Relaxed structures from a DFT study of interstitial H near the interface of SiO2 on Si(111)

They can include metastable forms and reference structures, such as a clean host or a free molecule. Learned potentials proposed many of the starting structures, and made any amorphous part.

A periodic cell (H7O85Si182, charge +1), relaxed in r2SCAN:
274
Lattice="11.5491 0 0 0 13.3358 0 -0.2515 0.7446 30.4363" pbc="T T T"
Si 6.283 10.663 0.208
Si 9.571 3.644 0.517
Si 7.671 0.308 0.653
Si 11.441 0.292 0.659
Si 3.812 0.402 0.711
Si 1.977 3.429 0.696
Si 0.057 6.909 0.689
Si 3.784 6.889 0.679
Si 9.639 10.242 0.693
Si 1.873 10.354 0.653
Si 5.699 3.602 0.789
Si 7.631 6.825 0.838
Si 7.691 2.534 1.422
Si 11.471 2.515 1.414
Si 7.648 9.109 1.395
Si 1.873 12.569 1.409
Si 5.721 12.569 1.437
Si 1.896 5.694 1.463
Si 9.646 5.816 1.456
Si 0.015 9.126 1.51
Si 9.56 12.474 1.467
Si 5.68 5.803 1.587
Si 3.458 8.989 1.629
Si 3.848 2.497 1.716
Si 7.663 2.488 3.797
Si 11.485 2.498 3.795
Si 1.889 5.765 3.831
Si 9.603 5.806 3.817
Si 7.635 9.153 3.772
Si 1.857 12.507 3.788
Si 5.715 12.486 3.801
Si 9.565 12.487 3.819
Si 5.685 5.811 3.915
Si 3.8 9.169 3.905
Si 11.501 9.151 3.851
Si 3.807 2.478 4.01
Si 1.836 1.37 4.643
Si 5.757 1.356 4.646
Si 9.572 1.375 4.606
Si 7.658 4.709 4.604
Si 11.498 4.694 4.639
Si 1.847 7.992 4.625
Si 5.735 8.041 4.642
Si 9.554 8.036 4.598
Si 3.774 11.414 4.619
Si 7.637 11.368 4.593
Si 11.492 11.385 4.606
Si 3.785 4.704 4.724
Si 1.847 1.362 7.005
Si 5.743 1.359 6.997
Si 9.57 1.373 6.968
Si -0.048 4.704 6.99
Si 7.654 4.717 6.963
Si 1.88 8.027 6.984
Si 9.566 8.043 6.97
Si 5.725 8.056 6.998
Si 3.788 11.387 6.986
Si 7.643 11.369 6.958
Si 11.49 11.378 6.965
Si 3.791 4.709 7.051
Si 1.856 10.258 7.747
Si 7.657 0.245 7.769
Si 3.793 0.271 7.783
Si 11.472 0.251 7.788
Si 1.859 3.587 7.792
Si 5.74 3.592 7.758
Si 9.566 3.596 7.752
Si -0.058 6.93 7.761
Si 3.802 6.936 7.788
Si 7.643 6.933 7.777
Si 5.717 10.28 7.77
Si 9.567 10.266 7.761
Si -0.082 0.249 10.148
Si 1.864 3.595 10.14
Si 5.746 3.597 10.107
Si 9.568 3.603 10.103
Si -0.041 6.939 10.124
Si 3.799 6.934 10.134
Si 7.64 6.94 10.145
Si 1.849 10.249 10.105
Si 5.719 10.276 10.13
Si 9.57 10.271 10.132
Si 7.647 13.582 10.122
Si 3.793 0.269 10.153
Si -0.077 2.485 10.896
Si 3.813 2.517 10.895
Si 7.661 2.468 10.89
Si 1.878 5.818 10.922
Si 5.709 5.807 10.917
Si 9.58 5.829 10.885
Si -0.072 9.148 10.944
Si 3.782 9.162 10.885
Si 7.646 9.171 10.923
Si 1.853 12.464 10.889
Si 5.721 12.489 10.939
Si 9.54 12.481 10.966
Si -0.071 2.489 13.241
Si 3.828 2.546 13.244
Si 7.676 2.465 13.24
Si 9.598 5.835 13.234
Si 3.776 9.161 13.226
Si 1.842 12.448 13.236
Si 1.892 5.821 13.285
Si 5.701 5.801 13.279
Si -0.085 9.139 13.324
Si 7.65 9.177 13.287
Si 5.718 12.491 13.308
Si 9.513 12.491 13.343
Si 1.896 1.374 13.852
Si 7.677 4.7 13.936
Si 5.727 1.408 14.027
Si -0.041 4.706 14.033
Si 5.706 8.05 13.958
Si 3.777 11.365 14.036
Si 9.581 1.39 14.129
Si 1.879 8.042 14.06
Si 9.523 8.017 14.124
Si -0.111 11.376 14.076
Si 3.781 4.732 14.196
Si 7.599 11.363 14.206
Si 1.932 1.352 16.137
Si 7.703 4.667 16.248
Si 5.698 8.053 16.276
Si 5.718 1.422 16.369
Si -0.009 4.723 16.383
Si 1.89 8.049 16.417
Si 3.743 11.355 16.384
Si 11.375 11.369 16.435
Si 9.608 1.416 16.525
Si 9.484 7.949 16.515
Si 3.78 4.741 16.647
Si 7.554 11.346 16.635
Si 3.803 13.595 17.042
Si 1.767 10.288 17.108
Si 0.07 13.627 17.079
Si 1.821 3.457 17.167
Si 5.811 3.65 17.162
Si 9.623 3.69 17.242
Si 7.458 6.799 17.156
Si -0.034 6.942 17.17
Si 7.606 13.663 17.196
Si 3.858 7.061 17.322
Si 5.56 10.168 17.29
Si 9.492 10.157 17.312
H 3.758 13.634 18.522
O 0.542 0.456 18.661
O 1.534 2.995 18.744
O 6.935 6.479 18.713
O 1.638 10.333 18.74
O 7.404 0.575 18.819
O 6.171 3.88 18.766
O 9.735 3.929 18.88
O 4.137 7.457 18.926
O 5.24 9.867 18.903
O 9.548 9.892 18.955
Si 0.161 6.849 19.501
Si 1.195 1.635 19.565
Si 6.578 5.183 19.651
H 1.199 5.859 19.872
Si 4.527 8.746 19.869
O 10.242 6.31 20.034
O 7.992 11.675 19.991
O 0.591 8.308 20.124
Si 9.53 4.849 20.211
Si 1.602 9.586 20.164
Si 8.016 13.277 20.159
O 2.531 1.086 20.29
Si 8.893 10.384 20.35
O 9.514 13.819 20.372
O 7.938 4.917 20.484
O 3.128 9.21 20.534
O 5.311 5.395 20.649
O 0.119 1.927 20.728
O 7.961 9.284 21.072
O 5.512 8.522 21.157
O 1.106 10.671 21.245
O 10.036 10.767 21.401
O 7.172 13.677 21.443
Si 10.625 0.923 21.451
O 10.182 4.196 21.517
O 4.768 1.355 21.563
Si 3.171 1.445 21.72
Si -0.142 11.318 22.019
O -0.161 12.931 21.958
Si 6.682 9.213 22.063
O 2.74 2.946 22.164
Si 5.185 5.542 22.256
Si 6.036 0.866 22.42
O 1.35 6.713 22.548
O 6.269 10.686 22.612
O 10.014 1.822 22.663
O 6.622 6.158 22.651
O 3.916 6.452 22.728
Si 10.455 3.382 22.869
H 0.528 7.054 22.906
O 2.64 13.758 22.871
O 5.14 4.135 23.051
O 6.657 2.049 23.314
O 0.446 3.446 23.266
O 5.573 13.038 23.421
Si 2.009 3.381 23.548
O 7.06 8.467 23.473
Si 2.534 6.316 23.583
O -0.065 10.848 23.551
Si 5.996 11.58 23.929
Si 6.998 6.94 23.996
Si 6.029 3.296 24.101
O 9.715 4.09 24.105
O 2.496 4.794 24.102
Si 2.237 0.696 24.423
O 8.405 6.391 24.611
O 2.339 2.282 24.689
O 0.706 13.605 24.667
O 7.242 4.096 24.782
O 4.764 11.039 24.822
O 2.234 10.856 24.927
O 7.273 11.701 24.933
H 9.805 13.081 24.861
Si 8.652 4.828 25.034
O 5.772 6.628 25.038
O 2.318 7.16 24.961
Si 0.649 10.575 24.958
O 5.06 2.827 25.31
O 0.504 9.014 25.299
O 3.243 13.223 25.397
Si 3.471 11.634 25.585
Si 11.057 13.063 25.612
O -0.045 11.552 26.048
Si 1.403 7.911 26.055
Si 7.472 11.98 26.514
O 9.129 4.757 26.582
Si 5.708 6.24 26.611
Si 5.076 3.235 26.872
O 0.279 7.087 26.918
O 7.503 13.552 26.867
O 10.896 13.98 26.926
O 5.806 4.679 26.999
O 8.873 11.304 26.967
O 4.303 6.703 27.244
O 6.997 7.019 27.165
O 2.404 8.531 27.174
O 3.652 11.382 27.183
O 6.272 11.336 27.374
O 3.603 3.312 27.513
O 8.437 2.507 27.619
O 5.869 2.115 27.715
O 10.586 9.342 27.742
O 10.918 3.171 27.778
Si 9.412 3.76 27.825
O 4.889 9.144 27.806
Si 7.304 1.424 27.915
O 1.537 1.76 27.889
Si 3.734 8.029 27.938
Si -0.065 1.67 28.005
Si 10.874 7.763 28.045
Si 4.913 10.746 27.97
O 9.433 7.038 28.14
Si 9.289 10.246 28.105
Si 7.929 7.613 28.302
O 8.032 9.229 28.292
Si 2.676 2.629 28.628
O 9.196 4.421 29.299
O 7.423 0.946 29.45
O 11.06 1.094 29.459
O 1.992 3.807 29.536
O 0.029 7.631 29.495
O 3.419 7.726 29.491
O 9.551 11.031 29.493
O 3.517 1.577 29.552
H 1.638 10.933 29.611
O 4.822 11.024 29.576
H 5.308 4.376 29.742
O 7.225 7.198 29.682
H 7.123 11.9 29.773

A periodic cell (H7O85Si182, net moment 1 μB), relaxed in r2SCAN:
274
Lattice="11.5491 0 0 0 13.3358 0 -0.2515 0.7446 30.4363" pbc="T T T"
Si 9.508 3.628 0.555
Si 7.584 0.213 0.651
Si 11.425 0.272 0.69
Si 1.934 3.461 0.735
Si 0.005 6.887 0.734
Si 3.728 6.93 0.731
Si 1.84 10.292 0.703
Si 5.578 10.361 0.677
Si 3.765 0.404 0.781
Si 5.643 3.601 0.811
Si 9.559 10.265 0.847
Si 7.593 6.838 0.857
Si 7.539 9.157 1.334
Si 7.619 2.47 1.394
Si 11.433 2.509 1.407
Si 1.839 12.529 1.436
Si 1.876 5.72 1.494
Si 9.589 5.802 1.491
Si 11.502 9.125 1.484
Si 3.737 9.154 1.501
Si 5.652 12.536 1.512
Si 9.517 12.512 1.518
Si 5.63 5.815 1.584
Si 3.792 2.509 1.757
Si 7.605 9.162 3.75
Si 7.628 2.472 3.786
Si 11.459 2.49 3.798
Si 9.572 5.799 3.845
Si 11.464 9.142 3.845
Si 1.839 12.501 3.811
Si 1.858 5.774 3.855
Si 5.667 5.817 3.915
Si 3.762 9.156 3.851
Si 5.679 12.503 3.864
Si 9.535 12.484 3.868
Si 3.776 2.489 4.045
Si 9.546 1.382 4.61
Si 7.627 4.695 4.596
Si 11.479 4.687 4.638
Si 1.845 8.014 4.604
Si 9.523 8.039 4.585
Si 5.697 8.054 4.617
Si 3.752 11.381 4.626
Si 7.605 11.361 4.603
Si 11.474 11.371 4.606
Si 1.811 1.363 4.651
Si 5.73 1.369 4.672
Si 3.765 4.718 4.727
Si 1.826 1.357 7.009
Si 5.722 1.361 7.016
Si 9.549 1.369 6.973
Si 7.635 4.703 6.957
Si 11.481 4.694 6.988
Si 1.851 8.025 6.961
Si 9.541 8.038 6.96
Si 5.709 8.053 6.978
Si 3.765 11.374 6.988
Si 7.624 11.357 6.967
Si 11.471 11.367 6.967
Si 3.776 4.712 7.052
Si 11.474 6.926 7.745
Si 1.837 10.244 7.746
Si 7.639 0.237 7.766
Si 11.453 0.241 7.781
Si 3.774 0.259 7.777
Si 1.845 3.583 7.784
Si 5.722 3.592 7.761
Si 9.549 3.591 7.751
Si 3.782 6.942 7.769
Si 7.622 6.924 7.76
Si 5.698 10.268 7.767
Si 9.551 10.255 7.759
Si 3.783 0.257 10.145
Si 1.857 3.585 10.131
Si 5.739 3.589 10.106
Si 9.559 3.594 10.1
Si -0.054 6.927 10.108
Si 3.79 6.926 10.117
Si 7.631 6.926 10.129
Si 1.838 10.235 10.102
Si 5.711 10.262 10.126
Si 9.562 10.257 10.128
Si 7.639 13.57 10.119
Si 11.457 13.572 10.141
Si -0.082 2.473 10.885
Si 3.807 2.505 10.884
Si 7.654 2.457 10.883
Si 1.87 5.809 10.905
Si 5.701 5.8 10.907
Si 9.571 5.821 10.878
Si -0.08 9.132 10.939
Si 3.774 9.148 10.877
Si 7.64 9.155 10.913
Si 1.845 12.451 10.88
Si 5.713 12.476 10.928
Si 9.534 12.467 10.958
Si -0.07 2.475 13.229
Si 3.827 2.531 13.232
Si 7.674 2.452 13.233
Si 9.592 5.824 13.226
Si 3.773 9.145 13.218
Si 1.841 12.434 13.227
Si 1.888 5.808 13.268
Si 5.7 5.787 13.268
Si -0.089 9.123 13.319
Si 7.649 9.159 13.277
Si 5.716 12.477 13.297
Si 9.514 12.476 13.335
Si 1.897 1.359 13.843
Si 7.676 4.686 13.934
Si 5.706 8.035 13.949
Si 5.727 1.393 14.018
Si -0.045 4.694 14.017
Si 3.777 11.348 14.026
Si 9.583 1.376 14.116
Si 1.877 8.026 14.051
Si 9.521 8.004 14.129
Si -0.108 11.361 14.068
Si 3.78 4.718 14.177
Si 7.598 11.346 14.188
Si 1.941 1.338 16.128
Si 7.707 4.651 16.25
Si 5.703 8.033 16.267
Si 5.726 1.404 16.361
Si -0.011 4.706 16.366
Si 1.893 8.03 16.408
Si 3.75 11.335 16.375
Si 11.388 11.356 16.429
Si 9.617 1.399 16.511
Si 9.485 7.941 16.527
Si 3.785 4.724 16.625
Si 7.556 11.325 16.615
Si 3.811 13.576 17.035
Si 1.824 3.45 17.145
Si 1.778 10.267 17.103
Si 0.081 13.615 17.071
Si 5.812 3.632 17.155
Si 9.629 3.669 17.24
Si 7.458 6.783 17.162
Si -0.031 6.921 17.166
Si 7.618 13.639 17.175
Si 3.861 7.039 17.307
Si 5.565 10.145 17.282
Si 9.5 10.159 17.307
H 3.768 13.608 18.515
O 1.526 3.006 18.729
O 6.924 6.462 18.72
O 1.665 10.306 18.74
O 0.554 13.789 18.658
O 7.43 0.536 18.803
O 6.152 3.862 18.768
O 9.747 3.899 18.884
O 4.142 7.422 18.918
O 5.252 9.835 18.901
O 9.562 9.953 18.961
Si 1.205 1.644 19.545
Si 0.169 6.82 19.494
Si 6.573 5.161 19.651
H 1.204 5.834 19.885
Si 4.544 8.707 19.858
O 10.251 6.281 20.04
O 0.602 8.281 20.117
O 7.971 11.676 20.098
Si 9.532 4.822 20.209
Si 1.624 9.551 20.157
Si 8.037 13.284 20.161
O 2.553 1.119 20.268
O 9.555 13.784 20.35
Si 8.907 10.387 20.371
O 7.939 4.891 20.474
O 3.149 9.172 20.538
O 0.139 1.924 20.724
O 5.32 5.362 20.675
O 5.543 8.464 21.139
O 8 9.239 21.055
O 1.126 10.634 21.244
Si 10.656 0.902 21.433
O 10.053 10.746 21.433
O 7.219 13.813 21.419
O 4.786 1.438 21.542
O 10.162 4.174 21.533
Si 3.185 1.5 21.692
O -0.119 12.915 21.939
Si 6.718 9.151 22.039
Si -0.111 11.302 22.014
O 2.728 2.993 22.14
Si 5.202 5.51 22.279
Si 6.038 0.896 22.391
O 1.407 6.824 22.568
O 6.301 10.623 22.58
O 10.03 1.783 22.651
O 6.654 6.089 22.678
O 3.956 6.449 22.759
O 2.672 13.804 22.845
Si 10.445 3.348 22.874
H 0.6 7.203 22.921
O 5.126 4.109 23.09
O 0.434 3.43 23.276
O 5.554 12.986 23.273
O 6.608 2.003 23.408
Si 2.003 3.409 23.534
O 7.108 8.41 23.452
Si 2.564 6.359 23.603
O -0.011 10.865 23.558
Si 6.022 11.57 23.849
Si 7.032 6.894 24.009
O 9.692 4.014 24.127
O 2.454 4.831 24.092
Si 5.999 3.279 24.162
Si 2.293 0.729 24.403
O 8.428 6.336 24.644
O 2.376 2.316 24.668
O 0.769 13.626 24.672
O 7.226 4.067 24.829
O 4.814 11.049 24.783
O 7.318 11.766 24.826
H 9.867 13.105 24.834
O 2.289 10.89 24.944
O 2.377 7.188 24.997
Si 0.707 10.601 24.962
Si 8.651 4.768 25.069
O 5.801 6.617 25.052
O 0.557 9.044 25.312
O 5.034 2.859 25.387
O 3.319 13.255 25.354
Si 3.545 11.666 25.57
Si 11.111 13.088 25.6
O 0 11.576 26.049
Si 1.47 7.959 26.085
Si 7.496 11.99 26.416
O 9.114 4.661 26.619
Si 5.724 6.293 26.64
O 7.478 13.544 26.837
Si 5.076 3.274 26.948
O 0.343 7.141 26.949
O 8.923 11.315 26.865
O 10.917 13.982 26.925
O 5.793 4.732 27.059
O 7.01 7.112 27.159
O 2.46 8.619 27.187
O 6.367 11.214 27.237
O 3.762 11.442 27.161
O 4.344 6.821 27.256
O 3.602 3.319 27.58
O 5.893 2.146 27.764
O 8.461 2.417 27.776
O 10.643 9.396 27.805
O 10.907 3.135 27.886
Si 9.396 3.716 27.905
Si 7.279 1.361 27.962
O 1.532 1.752 27.963
Si 3.74 8.09 28.031
Si 9.31 10.265 28.008
Si 5.009 10.836 28.001
Si -0.066 1.633 28.062
O 9.452 7.089 28.051
Si 10.911 7.781 28.069
O 4.878 9.232 28.07
Si 7.957 7.644 28.316
O 8.096 9.278 28.362
Si 2.67 2.638 28.702
H 9.845 12.16 29.211
O 9.16 4.461 29.325
O 9.506 11.263 29.396
O 7.348 14.047 29.439
O 11.013 0.935 29.46
O -0.006 7.608 29.529
O 3.338 7.666 29.521
O 5.081 11.402 29.499
O 3.511 1.587 29.613
O 1.972 3.827 29.572
H 1.579 10.995 29.644
O 7.267 7.209 29.682
H 5.227 4.369 29.765

A periodic cell (H7O85Si182, charge +1), relaxed in HSE06:
274
Lattice="11.5491 0 0 0 13.3358 0 -0.2515 0.7446 30.4363" pbc="T T T"
Si 9.566 3.591 0.543
Si 7.63 0.22 0.629
Si 5.258 10.553 0.608
Si 11.456 0.285 0.682
Si 1.955 3.464 0.739
Si 0.042 6.901 0.722
Si 3.76 6.898 0.708
H 6.661 9.692 0.713
Si 1.839 10.287 0.726
Si 9.68 10.29 0.67
Si 3.759 0.436 0.789
Si 5.68 3.588 0.821
Si 7.655 6.742 0.855
Si 7.659 2.468 1.403
Si 11.474 2.498 1.448
Si 1.855 12.527 1.449
Si 1.897 5.719 1.493
Si 9.661 5.756 1.498
Si 7.89 8.996 1.486
Si 3.695 9.107 1.529
Si 11.522 9.122 1.52
Si 9.551 12.49 1.477
Si 5.676 12.622 1.535
Si 5.659 5.801 1.588
Si 3.813 2.531 1.769
Si 7.656 2.468 3.79
Si 11.479 2.493 3.823
Si 7.635 9.154 3.838
Si 1.852 12.504 3.819
Si 9.562 12.487 3.832
Si 1.879 5.774 3.855
Si 5.691 5.811 3.917
Si 9.599 5.788 3.851
Si 11.491 9.145 3.864
Si 3.783 9.158 3.876
Si 5.692 12.499 3.883
Si 3.795 2.489 4.055
Si 9.564 1.372 4.62
Si 7.649 4.691 4.606
Si 1.862 8.011 4.625
Si 5.709 8.043 4.642
Si 9.566 8.021 4.625
Si 3.759 11.386 4.643
Si 7.635 11.382 4.615
Si 11.484 11.378 4.619
Si 1.828 1.365 4.67
Si 5.751 1.373 4.683
Si 3.781 4.72 4.738
Si 11.502 4.689 4.662
Si 1.838 1.36 7.024
Si 5.734 1.363 7.025
Si 9.56 1.369 6.98
Si -0.054 4.699 7.007
Si 7.646 4.704 6.965
Si 1.865 8.028 6.977
Si 9.557 8.034 6.991
Si 5.718 8.053 6.998
Si 3.775 11.377 7.002
Si 7.637 11.365 6.977
Si 11.479 11.375 6.975
Si 3.787 4.715 7.061
Si 7.649 0.243 7.78
Si 11.461 0.247 7.795
Si 3.784 0.264 7.79
Si 1.856 3.586 7.798
Si 5.731 3.596 7.77
Si 9.558 3.592 7.758
Si -0.06 6.928 7.77
Si 3.789 6.942 7.788
Si 7.631 6.923 7.776
Si 1.843 10.25 7.756
Si 5.708 10.273 7.776
Si 9.56 10.26 7.771
Si 1.858 3.592 10.141
Si 5.738 3.596 10.112
Si 9.558 3.599 10.104
Si -0.053 6.933 10.126
Si 3.788 6.933 10.13
Si 7.629 6.931 10.14
Si 1.836 10.244 10.108
Si 5.71 10.27 10.132
Si 9.561 10.265 10.136
Si 7.638 13.578 10.128
Si 11.457 13.581 10.15
Si 3.783 0.265 10.154
Si -0.084 2.482 10.888
Si 3.807 2.513 10.891
Si 7.652 2.465 10.888
Si 1.87 5.815 10.917
Si 5.698 5.805 10.915
Si 9.568 5.826 10.883
Si -0.082 9.141 10.947
Si 3.771 9.158 10.881
Si 7.638 9.162 10.917
Si 1.843 12.46 10.885
Si 5.711 12.484 10.935
Si 9.532 12.476 10.964
Si -0.079 2.485 13.228
Si 3.821 2.542 13.235
Si 7.666 2.461 13.233
Si 9.584 5.831 13.228
Si 3.764 9.156 13.218
Si 1.834 12.444 13.228
Si 1.88 5.817 13.274
Si 5.69 5.796 13.271
Si -0.097 9.132 13.321
Si 7.641 9.168 13.276
Si 5.706 12.487 13.298
Si 9.505 12.485 13.334
Si 1.889 1.371 13.835
Si 7.665 4.695 13.93
Si 5.696 8.045 13.942
Si 5.718 1.403 14.018
Si -0.054 4.703 14.015
Si 1.867 8.036 14.05
Si 3.768 11.358 14.024
Si 9.575 1.386 14.109
Si 9.512 8.011 14.124
Si -0.117 11.372 14.063
Si 3.77 4.728 14.18
Si 7.588 11.356 14.18
Si 1.93 1.35 16.116
Si 7.69 4.66 16.241
Si 5.688 8.046 16.256
Si 5.713 1.416 16.359
Si -0.025 4.719 16.359
Si 1.876 8.041 16.401
Si 3.732 11.346 16.368
Si 11.371 11.367 16.417
Si 9.604 1.411 16.497
Si 9.471 7.946 16.515
Si 3.767 4.738 16.621
Si 7.538 11.339 16.596
Si 3.797 13.586 17.021
Si 1.807 3.459 17.137
Si 5.793 3.646 17.147
Si 7.441 6.792 17.145
Si 1.759 10.278 17.094
Si 0.068 13.628 17.051
Si 9.613 3.681 17.225
Si -0.045 6.93 17.161
Si 7.608 13.65 17.161
Si 3.848 7.056 17.298
Si 5.551 10.158 17.267
Si 9.48 10.169 17.28
H 3.749 13.62 18.499
O 0.543 0.467 18.628
O 1.502 3.012 18.711
O 6.905 6.47 18.694
O 1.639 10.312 18.724
O 7.432 0.544 18.783
O 6.128 3.883 18.753
O 9.727 3.912 18.862
O 4.133 7.448 18.898
O 5.243 9.85 18.877
O 9.531 9.96 18.924
Si 1.193 1.646 19.528
Si 0.167 6.821 19.491
Si 6.556 5.178 19.637
Si 4.535 8.73 19.843
H 1.211 5.841 19.865
O 10.258 6.27 20.033
O 0.603 8.283 20.097
Si 1.611 9.56 20.145
O 7.962 11.687 20.068
Si 8.025 13.292 20.148
O 2.553 1.131 20.23
Si 9.518 4.824 20.195
Si 8.886 10.392 20.338
O 9.538 13.794 20.342
O 7.926 4.913 20.444
O 3.14 9.196 20.511
O 0.133 1.902 20.713
O 5.31 5.378 20.665
O 7.979 9.246 21.013
O 5.529 8.493 21.123
O 1.109 10.634 21.231
Si 10.643 0.891 21.426
O 10.039 10.732 21.388
O 7.196 13.815 21.395
O 4.764 1.4 21.541
O 10.119 4.154 21.515
Si 3.167 1.49 21.668
O -0.154 12.895 21.929
Si 6.72 9.157 22.021
Si -0.139 11.284 21.998
O 2.723 2.986 22.115
Si 5.193 5.513 22.272
Si 6.026 0.882 22.385
O 10.03 1.776 22.644
O 1.402 6.839 22.581
O 6.322 10.619 22.591
O 6.646 6.085 22.667
O 3.951 6.448 22.761
O 2.618 13.799 22.801
Si 10.433 3.342 22.857
H 0.605 7.222 22.947
O 5.121 4.109 23.07
O 0.425 3.452 23.224
O 5.582 12.973 23.283
O 6.589 2.002 23.388
O 7.136 8.4 23.413
Si 1.987 3.406 23.5
O -0.068 10.819 23.531
Si 2.559 6.353 23.602
Si 6.029 11.556 23.863
Si 7.048 6.894 23.984
Si 5.99 3.279 24.14
O 9.693 3.997 24.121
O 2.445 4.821 24.066
Si 2.248 0.72 24.361
O 2.339 2.304 24.63
O 8.436 6.32 24.619
O 0.734 13.611 24.65
O 7.22 4.061 24.805
O 2.256 10.885 24.845
O 4.792 11.03 24.753
Si 0.679 10.578 24.923
O 7.291 11.729 24.879
H 9.838 13.112 24.891
O 5.824 6.652 25.04
O 2.375 7.159 25.009
Si 8.647 4.755 25.051
O 0.567 9.023 25.293
O 3.292 13.244 25.288
O 5.023 2.871 25.37
Si 3.501 11.657 25.487
Si 11.106 13.069 25.615
O -0.003 11.551 26.019
Si 1.466 7.944 26.081
Si 7.488 11.98 26.463
O 9.091 4.644 26.607
Si 5.745 6.308 26.618
O 7.479 13.549 26.835
Si 5.093 3.29 26.923
O 8.885 11.302 26.927
O 10.982 13.96 26.948
O 5.785 4.751 27.028
O 0.347 7.138 26.959
O 3.677 11.429 27.084
O 4.386 6.869 27.246
O 7.045 7.065 27.163
O 2.455 8.606 27.186
O 6.304 11.29 27.302
O 3.643 3.348 27.607
O 5.933 2.18 27.732
O 8.508 2.396 27.807
O 10.947 3.151 27.791
O 10.616 9.381 27.78
Si 7.298 1.367 27.946
O 1.583 1.785 27.924
Si 9.433 3.702 27.875
Si -0.015 1.661 28.03
Si 3.741 8.106 28.023
Si 4.912 10.89 27.959
O 9.477 7.056 28.095
Si 10.91 7.798 28.064
O 4.825 9.293 28.127
Si 9.302 10.276 28.096
Si 7.984 7.63 28.303
O 8.071 9.242 28.312
Si 2.695 2.656 28.696
O 9.239 4.416 29.327
O 7.304 0.741 29.439
O 11.111 1.086 29.483
O 0.009 7.644 29.531
O 3.361 7.644 29.515
O 9.499 11.105 29.47
O 4.848 11.524 29.453
O 3.514 1.601 29.63
O 1.988 3.827 29.587
O 7.302 7.194 29.687
H 1.604 10.971 29.673
H 5.267 4.361 29.779
